Relaxed point defects in SiMgLi2Te4 (I-42m)

Each is one defect in a periodic cell, named by the atoms that it adds and removes. Nearby atoms may have rearranged, and its site needn't be the most stable one. Unless it was free, the lattice is the bulk crystal's, which may come from another functional.

Li in place of one Te atom (Li13Mg6Si6Te23, charge +1), relaxed in r2SCAN+rVV10:
48
Lattice="3.0904 -9.2712 -6.2473 3.0904 9.2712 -6.2473 9.2712 -3.0904 6.2473" pbc="T T T"
Li 6.026 -3.197 -9.466
Li 5.257 4.026 -8.415
Te 7.864 -1.815 -7.802
Te 4.573 -4.67 -7.679
Te 4.543 1.559 -7.675
Mg 7.408 -5.112 -7.247
Si 3.169 -3.111 -6.228
Si 9.466 -2.959 -6.155
Mg 6.23 -0.131 -6.197
Si 9.251 2.992 -6.247
Li 3.49 -6.67 -6.069
Si 3.112 2.91 -6.088
Si 3.353 -9.329 -6.048
Mg 6.277 6.189 -6.017
Te 14.016 -4.546 -4.705
Te 10.92 -1.519 -4.747
Te 7.955 1.493 -4.691
Te 8.028 -4.354 -4.648
Te 4.527 -1.733 -4.645
Te 4.552 4.354 -4.526
Li 5.717 -9.096 -3.416
Li 12.396 2.939 -3.21
Li 9.219 6.132 -3.199
Li 9.264 -6.237 -3.109
Li 6.161 -3.161 -3.051
Li 12.373 -3.148 -3.103
Li 6.268 2.803 -3.137
Li 3.036 -0.161 -2.989
Li 9.343 -0.135 -3.005
Te 7.413 -7.663 -1.706
Te 10.958 -4.842 -1.494
Te 4.666 1.387 -1.456
Te 7.553 4.723 -1.509
Te 4.723 -4.777 -1.425
Te 1.447 -1.692 -1.449
Te 7.542 -1.46 -1.445
Te 11.075 1.269 -1.448
Mg 9.302 -9.312 -0.354
Mg 9.366 3.046 -0.023
Mg 9.256 -3.159 0.054
Si 6.179 0.048 0.06
Te 11.041 -7.836 1.382
Te 7.591 -4.887 1.548
Te 7.648 1.456 1.532
Te 10.916 -1.541 1.667
Te 4.711 -1.242 1.691
Li 9.217 -0.054 3.122
Te 7.951 -1.897 4.664

Li in place of one Te atom (Li13Mg6Si6Te23, charge +3), loosely relaxed in r2SCAN+rVV10:
48
Lattice="3.0904 -9.2712 -6.2473 3.0904 9.2712 -6.2473 9.2712 -3.0904 6.2473" pbc="T T T"
Li 6.213 -3.003 -9.539
Li 9.133 0.079 -9.236
Li 5.906 3.566 -8.774
Te 4.571 -4.459 -7.904
Te 7.839 -1.728 -7.684
Te 4.624 1.581 -7.595
Mg 7.336 -5.095 -7.307
Li 3.64 -6.514 -6.382
Si 3.18 -3.048 -6.292
Si 9.411 -3 -6.121
Si 3.112 2.955 -6.112
Si 9.313 3.05 -6.073
Mg 6.257 -0.074 -6.015
Mg 6.219 6.056 -5.784
Te 13.824 -4.6 -4.778
Te 7.947 -4.411 -4.679
Te 10.884 -1.584 -4.702
Te 4.513 -1.777 -4.603
Te 8.025 1.538 -4.538
Te 4.514 4.285 -4.424
Li 9.147 6.006 -3.274
Li 3.049 -0.058 -3.159
Li 9.268 -6.145 -3.112
Li 6.177 -3.189 -3.035
Li 12.376 -3.026 -2.988
Li 6.15 2.631 -3.022
Li 9.42 -0.128 -2.927
Te 7.504 -7.501 -1.577
Te 10.953 -4.778 -1.518
Te 7.47 -1.374 -1.493
Te 11.145 1.359 -1.467
Te 7.458 4.705 -1.544
Te 1.554 -1.52 -1.317
Te 4.45 1.36 -1.303
Te 4.824 -4.652 -1.207
Si 11.885 5.595 -0.444
Mg 9.175 -9.229 -0.19
Mg 9.143 2.857 -0.162
Mg 9.169 -3.12 -0.032
Si 6.076 0.016 0.079
Te 11.174 -7.893 1.314
Te 10.874 -1.538 1.546
Te 7.523 1.428 1.567
Te 7.752 -4.879 1.663
Te 4.697 -1.3 1.749
Li 9.33 0.06 2.939
Li 9.539 -6.403 3.035
Te 7.88 -1.769 4.564

Li in place of one Te atom (Li13Mg6Si6Te23, charge -1), relaxed in r2SCAN+rVV10:
48
Lattice="3.0904 -9.2712 -6.2473 3.0904 9.2712 -6.2473 9.2712 -3.0904 6.2473" pbc="T T T"
Li 6.67 0.354 -10.22
Li 6.094 -3.106 -9.364
Te 7.891 -1.538 -7.928
Te 4.649 1.749 -7.943
Te 4.609 -4.684 -7.638
Si 3.167 -3.159 -6.256
Si 9.201 -3.132 -6.294
Mg 6.23 0.051 -6.342
Si 3.137 3.122 -6.335
Mg 12.455 -0.093 -6.205
Mg 5.59 -6.752 -5.683
Te 14.094 -4.487 -4.91
Te 7.709 -4.573 -4.849
Te 4.595 -1.654 -4.787
Te 4.514 4.538 -4.756
Te 10.672 -1.736 -4.728
Te 7.841 1.708 -4.69
Li 9.233 -6.043 -3.17
Li 6.26 -3.071 -3.164
Li 12.458 -3.145 -3.198
Li 3.189 -0.01 -3.174
Li 9.25 -0.038 -3.161
Li 9.137 6.232 -3.166
Li 3.525 -6.113 -3.077
Li 6.027 3.027 -3.065
Li 6.292 -8.869 -2.993
Te 1.434 -1.488 -1.764
Te 10.895 -10.916 -1.718
Te 10.917 1.413 -1.587
Te 7.548 4.732 -1.595
Te 11.029 -4.779 -1.523
Te 7.542 -1.348 -1.479
Te 4.873 -4.613 -1.385
Te 7.766 -7.469 -1.33
Te 4.54 1.488 -1.348
Si 0.198 0.168 -0.228
Mg 9.23 3.092 -0.052
Mg 9.299 -3.068 -0.007
Mg 3.03 -2.977 -0.017
Si 6.08 0.063 0.039
Si 6.237 -6.096 0.119
Te 11.025 -1.405 1.475
Te 7.566 1.471 1.541
Te 11.127 -7.73 1.583
Te 7.652 -4.682 1.646
Te 4.597 -1.271 1.608
Li 9.311 -6.314 3.021
Li 9.313 0.062 3.061

Li in place of one Te atom (Li13Mg6Si6Te23, charge -3), relaxed in r2SCAN+rVV10:
48
Lattice="3.0904 -9.2712 -6.2473 3.0904 9.2712 -6.2473 9.2712 -3.0904 6.2473" pbc="T T T"
Li 7.031 0.384 -10.324
Li 6.161 -3.031 -9.364
Te 5.313 1.595 -8.686
Te 8.027 -1.512 -7.917
Te 4.521 -4.503 -7.727
Mg 6.251 0.204 -6.577
Si 9.271 -3.092 -6.277
Si 3.168 -2.967 -6.282
Si 3.141 2.733 -6.252
Mg 5.947 6.133 -6.261
Mg 12.556 -0.054 -5.925
Mg 5.837 -6.671 -5.829
Te 13.963 -4.724 -4.965
Te 7.642 -4.533 -4.919
Te 4.611 -1.403 -4.878
Te 7.819 1.722 -4.746
Te 4.403 4.492 -4.694
Te 10.703 -1.733 -4.622
Li 4.041 -6.052 -3.47
Li 12.647 -3.148 -3.251
Li 6.178 -2.979 -3.232
Li 2.966 -0.024 -3.196
Li 9.197 -0.022 -3.159
Li 12.315 2.821 -3.164
Li 9.054 6.298 -3.159
Li 9.199 -5.913 -3.148
Li 6.06 3.114 -3.137
Li 6.523 -8.789 -2.973
Te 1.321 -1.564 -1.741
Te 10.914 1.209 -1.552
Te 7.572 4.709 -1.562
Te 10.757 -10.934 -1.534
Te 11 -4.542 -1.491
Te 7.536 -1.397 -1.455
Te 4.588 1.426 -1.543
Te 4.886 -4.589 -1.387
Te 7.91 -7.423 -1.196
Mg 9.224 2.877 -0.155
Si 6.012 0.022 -0.025
Si 6.249 -6.055 0.135
Mg 9.28 -2.974 0.187
Te 4.469 -1.304 1.5
Te 7.405 1.478 1.51
Te 11.3 -7.586 1.649
Te 7.618 -4.679 1.735
Te 10.707 -1.296 1.814
Li 9.02 0.158 3.269
Si 9.311 -3.091 6.122

Li in place of one Te atom (Li13Mg6Si6Te23, charge +2, atomic moments summing to 0.4 μB), relaxed in r2SCAN+rVV10:
48
Lattice="3.0904 -9.2712 -6.2473 3.0904 9.2712 -6.2473 9.2712 -3.0904 6.2473" pbc="T T T"
Li 6.122 -3.055 -9.501
Li 9.1 0.031 -9.299
Li 5.988 3.418 -8.88
Te 4.582 -4.563 -7.816
Te 7.821 -1.752 -7.678
Te 4.552 1.593 -7.611
Mg 7.387 -5.09 -7.259
Li 3.509 -6.645 -6.353
Si 3.192 -3.09 -6.263
Si 9.421 -2.958 -6.09
Mg 6.208 -0.066 -6.064
Si 3.102 2.993 -6.087
Si 9.302 3.032 -6.13
Mg 6.163 6.158 -5.98
Te 13.93 -4.51 -4.741
Te 10.896 -1.53 -4.69
Te 7.978 -4.379 -4.632
Te 4.513 -1.767 -4.606
Te 7.985 1.538 -4.594
Te 4.543 4.364 -4.473
Li 9.12 5.982 -3.293
Li 12.513 2.776 -3.211
Li 9.28 -6.164 -3.089
Li 3.039 -0.103 -3.076
Li 6.177 2.722 -3.07
Li 6.184 -3.152 -3.026
Li 12.379 -3.081 -3.03
Li 9.368 -0.107 -2.944
Te 7.489 -7.554 -1.616
Te 10.965 -4.801 -1.48
Te 1.432 -1.619 -1.488
Te 7.466 4.731 -1.493
Te 7.516 -1.408 -1.446
Te 11.056 1.35 -1.415
Te 4.531 1.378 -1.362
Te 4.812 -4.685 -1.279
Mg 9.235 -9.288 -0.28
Si 12.227 5.977 -0.168
Mg 9.223 -3.125 0.044
Mg 9.235 3.006 -0.045
Si 6.113 0.037 0.073
Te 11.13 -7.898 1.332
Te 7.718 -4.915 1.635
Te 10.911 -1.51 1.619
Te 7.557 1.456 1.557
Te 4.692 -1.318 1.685
Li 9.25 0.016 3.016
Te 7.803 -1.819 4.494

Li in place of one Te atom (Li13Mg6Si6Te23, charge -2, atomic moments summing to 0.3 μB), relaxed in r2SCAN+rVV10:
48
Lattice="3.0904 -9.2712 -6.2473 3.0904 9.2712 -6.2473 9.2712 -3.0904 6.2473" pbc="T T T"
Li 6.7 -0.089 -10.094
Li 6.17 -3.135 -9.437
Te 5.342 1.565 -8.547
Te 4.438 -4.453 -7.806
Te 7.942 -1.648 -7.828
Mg 6.275 0.156 -6.461
Si 9.332 -3.136 -6.256
Si 3.134 -2.942 -6.256
Si 3.144 2.777 -6.329
Mg 5.98 6.149 -6.34
Mg 5.968 -6.259 -6.167
Mg 12.512 -0.019 -5.985
Te 13.99 -4.705 -4.951
Te 7.726 -4.49 -4.822
Te 4.6 -1.451 -4.82
Te 4.468 4.484 -4.763
Te 7.852 1.73 -4.726
Te 10.704 -1.734 -4.625
Li 3.947 -6.134 -3.562
Li 12.668 -3.131 -3.211
Li 6.19 -2.963 -3.175
Li 2.969 0.01 -3.215
Li 12.312 2.922 -3.175
Li 6.096 3.136 -3.156
Li 9.078 6.321 -3.169
Li 9.251 -5.938 -3.092
Li 9.218 -0.005 -3.148
Li 6.514 -9.126 -2.759
Te 1.327 -1.487 -1.731
Te 10.928 1.281 -1.593
Te 4.603 1.46 -1.569
Te 7.616 4.705 -1.555
Te 10.784 -10.934 -1.507
Te 4.87 -4.638 -1.476
Te 10.991 -4.518 -1.47
Te 7.523 -1.343 -1.451
Te 7.846 -7.429 -1.267
Si 0.102 0.068 -0.074
Mg 9.251 2.879 -0.139
Si 6.017 0.075 -0.007
Si 6.226 -6.047 0.102
Mg 9.271 -2.92 0.188
Te 4.467 -1.289 1.469
Te 7.421 1.503 1.526
Te 11.243 -7.579 1.638
Te 7.598 -4.65 1.679
Te 10.752 -1.252 1.781
Li 8.995 0.104 3.224

Li in place of one Si atom (Li13Mg6Si5Te24, charge -3), relaxed in r2SCAN+rVV10:
48
Lattice="3.0904 -9.2712 -6.2473 3.0904 9.2712 -6.2473 9.2712 -3.0904 6.2473" pbc="T T T"
Li 6.08 -3.148 -9.397
Te 7.919 -1.701 -7.914
Te 4.441 1.712 -7.877
Te 4.532 -4.572 -7.72
Mg 6.191 -0.004 -6.483
Si 9.286 -3.075 -6.285
Si 3.116 -3.132 -6.228
Si 9.278 3.105 -6.188
Mg 6.098 -6.304 -6.074
Te 4.611 -1.647 -4.816
Te 7.786 1.617 -4.768
Te 4.518 4.523 -4.759
Te 7.871 -4.484 -4.736
Te 10.692 -1.645 -4.748
Te 4.578 -7.844 -4.521
Te 13.926 -4.581 -4.548
Li 3.145 -0.101 -3.152
Li 6.301 -9.143 -3.095
Li 3.235 -6.152 -3.094
Li 9.29 -6.161 -3.116
Li 12.255 -3.196 -3.123
Li 6.182 -3.099 -3.122
Li 9.236 -0.029 -3.132
Li 12.461 2.987 -3.125
Li 6.168 3.097 -3.141
Te 10.874 -10.868 -1.734
Te 1.452 -1.475 -1.748
Te 4.746 1.43 -1.558
Te 7.607 4.771 -1.562
Te 7.624 -1.468 -1.469
Te 10.902 1.408 -1.537
Te 7.669 -7.547 -1.416
Te 4.789 -4.715 -1.434
Te 10.872 -4.749 -1.382
Mg 2.956 -2.969 -0.155
Mg 9.41 -9.368 -0.113
Si 6.151 0.012 -0.019
Si 12.342 0.006 -0.012
Li 12.336 6.181 -0.022
Mg 9.354 3.203 0.063
Mg 9.229 -3.111 0.241
Te 4.684 -1.391 1.449
Te 7.577 1.484 1.437
Te 11.002 -7.677 1.527
Te 10.973 -1.37 1.613
Te 7.53 -4.816 1.719
Li 6.089 -2.944 3.108
Li 9.167 0.094 3.112

Mg in place of one Te atom (Li12Mg7Si6Te23, charge +2), relaxed in r2SCAN+rVV10:
48
Lattice="3.0904 -9.2712 -6.2473 3.0904 9.2712 -6.2473 9.2712 -3.0904 6.2473" pbc="T T T"
Li 6.138 -3.123 -9.573
Li 8.875 0.123 -9.519
Li 5.694 3.683 -8.648
Te 4.575 -4.605 -7.773
Te 7.844 -1.797 -7.756
Te 4.526 1.546 -7.643
Mg 7.492 -5.001 -7.331
Si 3.16 -3.065 -6.263
Mg 3.593 -6.735 -6.234
Si 9.277 2.994 -6.164
Si 9.467 -2.947 -6.127
Mg 6.227 -0.108 -6.143
Si 3.108 2.943 -6.078
Mg 6.221 6.199 -5.949
Te 14.026 -4.475 -4.74
Te 7.994 -4.329 -4.658
Te 10.943 -1.513 -4.745
Te 4.522 -1.767 -4.632
Te 7.965 1.491 -4.626
Te 4.595 4.308 -4.489
Li 9.161 5.998 -3.302
Li 9.197 -6.178 -3.086
Li 12.368 -3.132 -3.085
Li 12.472 2.831 -3.123
Li 6.187 -3.139 -3.018
Li 9.365 -0.151 -2.976
Li 3.081 -0.132 -3.016
Li 6.157 2.617 -3.031
Te 7.388 -7.627 -1.68
Te 10.922 -4.812 -1.489
Te 1.472 -1.655 -1.456
Te 7.505 4.714 -1.513
Te 7.47 -1.364 -1.418
Te 11.047 1.29 -1.406
Te 4.801 -4.687 -1.29
Te 4.433 1.432 -1.243
Mg 9.226 -9.341 -0.428
Si 0.156 -0.052 0.032
Mg 9.327 3.055 -0.018
Mg 9.196 -3.099 0.06
Si 6.096 0.095 0.123
Te 11.108 -7.935 1.291
Te 7.707 -4.954 1.594
Te 7.571 1.53 1.561
Te 10.926 -1.541 1.658
Te 4.701 -1.258 1.759
Li 9.196 -0.012 2.984
Te 7.872 -1.891 4.503

Mg in place of one Te atom (Li12Mg7Si6Te23, charge +4), loosely relaxed in r2SCAN+rVV10:
48
Lattice="3.0904 -9.2712 -6.2473 3.0904 9.2712 -6.2473 9.2712 -3.0904 6.2473" pbc="T T T"
Li 6.319 -2.961 -9.813
Te 4.59 -4.387 -7.944
Te 7.717 -1.421 -7.86
Mg 4.706 -1.384 -7.785
Te 4.672 1.588 -7.768
Mg 6.935 -5.607 -6.931
Si 9.23 -2.909 -6.314
Si 3.109 -3.214 -6.217
Si 3.116 3.025 -6.248
Mg 6.5 0.326 -5.95
Mg 6.245 6.021 -5.921
Te 10.631 -1.411 -4.91
Te 13.72 -4.481 -4.781
Te 4.532 -1.665 -4.804
Te 7.88 -4.299 -4.741
Te 4.536 4.27 -4.578
Te 8.186 1.872 -4.491
Li 9.341 -6.075 -3.345
Li 12.139 -2.783 -3.257
Li 2.937 -0.094 -3.254
Li 6.3 -9.098 -3.087
Li 6.081 -3.101 -3.107
Li 3.32 -6.182 -3.013
Li 9.404 0.01 -2.971
Li 6.204 2.866 -3.048
Te 10.987 -10.863 -1.664
Te 7.544 -1.399 -1.657
Te 7.674 -7.352 -1.621
Te 11.05 -4.841 -1.591
Te 4.659 1.23 -1.602
Te 11.167 1.46 -1.573
Te 7.41 4.861 -1.643
Te 4.798 -4.7 -1.375
Te 1.556 -1.312 -1.158
Si 11.883 5.849 -0.376
Mg 9.099 2.953 -0.258
Mg 9.259 -9.13 -0.174
Mg 9.253 -3.045 -0.197
Si 6.164 -0.059 -0.038
Si 6.373 -6.023 0.076
Te 10.913 -1.495 1.39
Te 7.571 1.399 1.444
Te 11.082 -7.792 1.528
Te 7.855 -4.66 1.569
Te 4.768 -1.361 1.609
Li 9.393 0.062 2.903
Li 6.178 -3.146 3.035
Li 9.584 -6.121 3.124

Mg in place of one Te atom (Li12Mg7Si6Te23, charge +3, atomic moments summing to 0.5 μB), loosely relaxed in r2SCAN+rVV10:
48
Lattice="3.0904 -9.2712 -6.2473 3.0904 9.2712 -6.2473 9.2712 -3.0904 6.2473" pbc="T T T"
Li 6.334 -3.015 -9.794
Te 4.536 -4.426 -7.927
Te 7.721 -1.458 -7.85
Mg 4.685 -1.434 -7.839
Te 4.611 1.566 -7.777
Mg 6.857 -5.679 -6.918
Si 9.254 -2.908 -6.295
Si 3.084 -3.234 -6.185
Si 3.125 3.039 -6.23
Mg 6.2 6.053 -6.138
Mg 6.445 0.3 -5.983
Te 7.896 -4.353 -4.77
Te 4.535 -1.683 -4.803
Te 10.602 -1.408 -4.837
Te 13.775 -4.492 -4.66
Te 4.614 4.299 -4.633
Te 8.142 1.83 -4.528
Li 9.352 -6.104 -3.297
Li 12.109 -2.865 -3.272
Li 2.93 -0.122 -3.242
Li 6.298 -9.131 -3.107
Li 3.272 -6.246 -3.058
Li 6.128 -3.107 -3.123
Li 6.331 3.029 -3.029
Li 9.403 0.073 -2.916
Te 4.761 1.285 -1.743
Te 11.08 -10.8 -1.552
Te 7.702 -7.425 -1.585
Te 7.586 -1.422 -1.634
Te 7.552 4.975 -1.616
Te 4.828 -4.773 -1.452
Te 11.007 -4.837 -1.51
Te 11.198 1.513 -1.53
Te 1.598 -1.174 -1.113
Si 11.548 5.438 -0.731
Mg 9.205 3.088 -0.15
Mg 9.284 -9.219 -0.139
Mg 9.245 -3.04 -0.077
Si 6.159 -0.03 -0.094
Si 6.369 -6.067 0.069
Te 7.556 1.442 1.373
Te 4.72 -1.352 1.486
Te 10.928 -1.446 1.455
Te 11.026 -7.757 1.584
Te 7.78 -4.673 1.615
Li 9.28 0.062 2.888
Li 6.263 -2.891 3.05
Li 9.661 -5.999 3.231

Mg in place of one Te atom (Li12Mg7Si6Te23, charge +1, atomic moments summing to 0.5 μB), relaxed in r2SCAN+rVV10:
48
Lattice="3.0904 -9.2712 -6.2473 3.0904 9.2712 -6.2473 9.2712 -3.0904 6.2473" pbc="T T T"
Li 6.109 -3.167 -9.554
Li 8.932 0.1 -9.478
Li 5.722 3.609 -8.69
Te 7.831 -1.787 -7.755
Te 4.721 -4.734 -7.735
Te 4.531 1.521 -7.634
Mg 7.514 -5.019 -7.355
Si 3.13 -3.058 -6.311
Mg 3.575 -6.707 -6.18
Si 9.278 3.001 -6.168
Si 9.445 -2.955 -6.13
Mg 6.191 -0.15 -6.096
Si 3.114 2.944 -6.095
Mg 6.22 6.205 -6.028
Te 10.92 -1.518 -4.758
Te 14.018 -4.479 -4.728
Te 7.977 -4.342 -4.682
Te 4.489 -1.753 -4.588
Te 7.959 1.491 -4.634
Te 4.617 4.334 -4.55
Li 9.156 6.006 -3.286
Li 9.218 -6.136 -3.091
Li 12.334 -3.123 -3.078
Li 6.135 2.622 -3.05
Li 12.479 2.829 -3.141
Li 6.208 -3.107 -3.043
Li 9.37 -0.154 -2.968
Li 3.095 -0.076 -3.013
Te 7.42 -7.613 -1.672
Te 10.827 -4.701 -1.499
Te 1.453 -1.612 -1.487
Te 7.506 4.706 -1.508
Te 7.505 -1.382 -1.411
Te 11.044 1.306 -1.409
Te 4.817 -4.701 -1.34
Te 4.434 1.451 -1.212
Mg 9.242 -9.325 -0.385
Si 0.135 -0.034 0.035
Mg 9.312 3.042 0.012
Mg 9.189 -3.086 0.051
Si 6.104 0.077 0.111
Te 11.059 -7.969 1.35
Te 7.686 -4.943 1.603
Te 10.928 -1.533 1.634
Te 7.578 1.5 1.589
Te 4.688 -1.297 1.732
Li 9.276 0.013 3.022
Te 7.863 -1.87 4.503

Si in place of one Te atom (Li12Mg6Si7Te23, charge -2), relaxed in r2SCAN+rVV10:
48
Lattice="3.0904 -9.2712 -6.2473 3.0904 9.2712 -6.2473 9.2712 -3.0904 6.2473" pbc="T T T"
Si 6.307 0.111 -12.156
Li 6.119 -3.107 -9.361
Te 7.979 -1.628 -7.997
Te 4.583 1.836 -8
Te 4.554 -4.583 -7.675
Mg 6.262 0.082 -6.603
Si 9.184 -3.148 -6.324
Si 3.137 -3.044 -6.288
Mg 12.412 -0.009 -6.17
Mg 6.129 6.228 -6.226
Mg 5.819 -6.55 -5.844
Te 4.608 -1.531 -4.877
Te 7.767 -4.578 -4.771
Te 10.631 -1.737 -4.754
Te 7.816 1.677 -4.822
Te 13.942 -4.632 -4.748
Te 4.467 4.485 -4.739
Si 4.336 -8.07 -4.288
Li 3.265 -6.051 -3.289
Li 6.327 -9.137 -3.237
Li 9.284 -6.133 -3.174
Li 12.434 -3.072 -3.203
Li 6.185 -3.04 -3.223
Li 9.242 -0.003 -3.228
Li 3.112 -0.06 -3.104
Li 6.086 2.999 -3.142
Li 12.379 3.149 -3.032
Li 9.33 6.195 -3.01
Te 10.987 -4.714 -1.585
Te 7.601 -1.396 -1.567
Te 10.901 1.391 -1.597
Te 7.544 4.698 -1.606
Te 7.677 -7.546 -1.48
Te 4.802 -4.673 -1.513
Te 10.968 -10.963 -1.392
Te 1.387 -1.364 -1.449
Te 4.676 1.418 -1.417
Si 12.356 -0.028 -0.075
Mg 9.222 3.055 -0.055
Si 6.205 -6.127 -0.01
Mg 9.283 -3.083 -0.022
Si 6.166 -0.02 0.001
Te 10.953 -1.436 1.527
Te 7.61 1.375 1.54
Te 10.978 -7.465 1.558
Te 7.619 -4.737 1.559
Te 4.822 -1.467 1.557
Li 9.258 -0.045 3.206

Mg in place of one Li atom (Li31Mg17Si16Te64, charge +1), relaxed in r2SCAN+rVV10:
128
Lattice="12.3615 12.3615 0 -12.3615 12.3615 0 0 12.3615 12.4947" pbc="T T T"
Mg -3.089 9.28 0.005
Si -6.17 12.354 0.001
Si 0.001 12.358 -0.001
Mg -3.083 15.453 0.006
Mg 3.081 15.45 0.003
Mg 3.087 21.62 0.004
Te -1.483 4.789 1.502
Te -4.771 7.597 1.53
Te 1.415 7.597 1.545
Te -7.601 10.942 1.53
Te -1.419 10.948 1.537
Te 4.754 10.945 1.539
Te -10.886 13.754 1.497
Te -4.766 13.773 1.538
Te 1.406 13.776 1.539
Te 7.568 13.776 1.536
Te -7.575 17.13 1.543
Te -1.417 17.129 1.54
Te 4.755 17.131 1.536
Te -4.763 19.963 1.539
Te 1.405 19.955 1.536
Te -1.423 23.309 1.542
Li 3.127 6.211 3.094
Li -6.18 9.275 3.121
Li 0.002 9.292 3.122
Li 6.179 9.276 3.119
Li 9.226 12.339 3.089
Li -3.087 12.368 3.124
Li 3.086 12.372 3.121
Li -6.164 15.453 3.125
Li 0 15.457 3.122
Li 6.163 15.458 3.119
Mg 12.359 15.451 3.124
Li -3.092 18.543 3.122
Li 3.082 18.546 3.122
Li -0.004 21.623 3.12
Li 3.11 24.69 3.149
Li 9.245 18.582 3.152
Te -1.674 7.877 4.705
Te -4.507 10.693 4.704
Te 1.681 10.692 4.709
Te -7.856 14.035 4.698
Te -1.673 14.04 4.706
Te 4.506 14.037 4.708
Te -10.663 16.932 4.741
Te -4.501 16.867 4.708
Te 1.68 16.864 4.706
Te 7.857 16.867 4.7
Te -7.848 20.218 4.717
Te -1.676 20.213 4.707
Te 4.512 20.21 4.704
Te -4.51 23.046 4.715
Te 1.679 23.025 4.704
Te -1.7 26.328 4.747
Si 3.091 9.277 6.246
Mg -0.003 12.369 6.241
Mg 6.165 12.361 6.242
Si -3.091 15.446 6.246
Si 3.089 15.45 6.246
Mg -6.168 18.542 6.243
Mg 0 18.535 6.241
Si -3.094 21.621 6.245
Si 3.099 21.614 6.25
Si 9.253 15.483 6.264
Mg 6.171 18.551 6.255
Mg 12.325 18.613 6.287
Si 9.26 21.644 6.25
Mg 0.035 24.65 6.285
Mg 6.187 24.715 6.254
Si 3.101 27.773 6.262
Te -1.681 10.695 7.781
Te -4.518 14.042 7.784
Te 1.67 14.036 7.781
Te -7.878 16.866 7.773
Te -1.682 16.868 7.781
Te 4.506 16.863 7.784
Te -10.681 20.231 7.803
Te -4.511 20.217 7.79
Te 1.669 20.21 7.781
Te 7.852 20.219 7.783
Te -7.862 23.05 7.791
Te -1.692 23.037 7.798
Te 4.497 23.048 7.781
Te -4.497 26.396 7.778
Te 1.654 26.395 7.789
Te -1.67 29.232 7.788
Li 0 15.46 9.35
Li -0.009 9.288 9.373
Li -3.102 12.366 9.359
Li 3.088 12.373 9.362
Li 6.188 15.462 9.368
Li -3.087 18.544 9.36
Li 3.102 18.55 9.361
Li 9.269 18.556 9.376
Li -6.183 21.638 9.37
Li 0.001 21.628 9.372
Li 6.177 21.638 9.368
Li -3.085 24.729 9.379
Li 3.09 24.718 9.376
Li -0.004 27.819 9.391
Li 6.167 27.816 9.366
Li 3.087 30.908 9.379
Te -1.418 13.792 10.949
Te -4.775 17.139 10.938
Te -7.579 26.127 10.941
Te 1.429 17.113 10.951
Te -1.408 19.939 10.966
Te -7.595 19.961 10.952
Te 4.771 19.955 10.958
Te -10.944 23.323 10.963
Te -4.759 23.303 10.951
Te 1.414 23.301 10.955
Te 7.598 23.311 10.954
Te -1.413 26.138 10.959
Te 4.759 26.139 10.956
Te -4.754 29.487 10.959
Te 1.419 29.489 10.958
Te -1.41 32.324 10.953
Mg 3.165 15.488 12.457
Si 0.041 18.551 12.479
Mg 3.1 21.642 12.484
Mg 9.261 21.625 12.481
Si 6.165 24.711 12.487
Si 12.322 24.707 12.474
Mg 9.199 27.78 12.454
Si -6.165 30.91 12.49
Si -0.005 30.899 12.493
Si 6.17 30.903 12.493
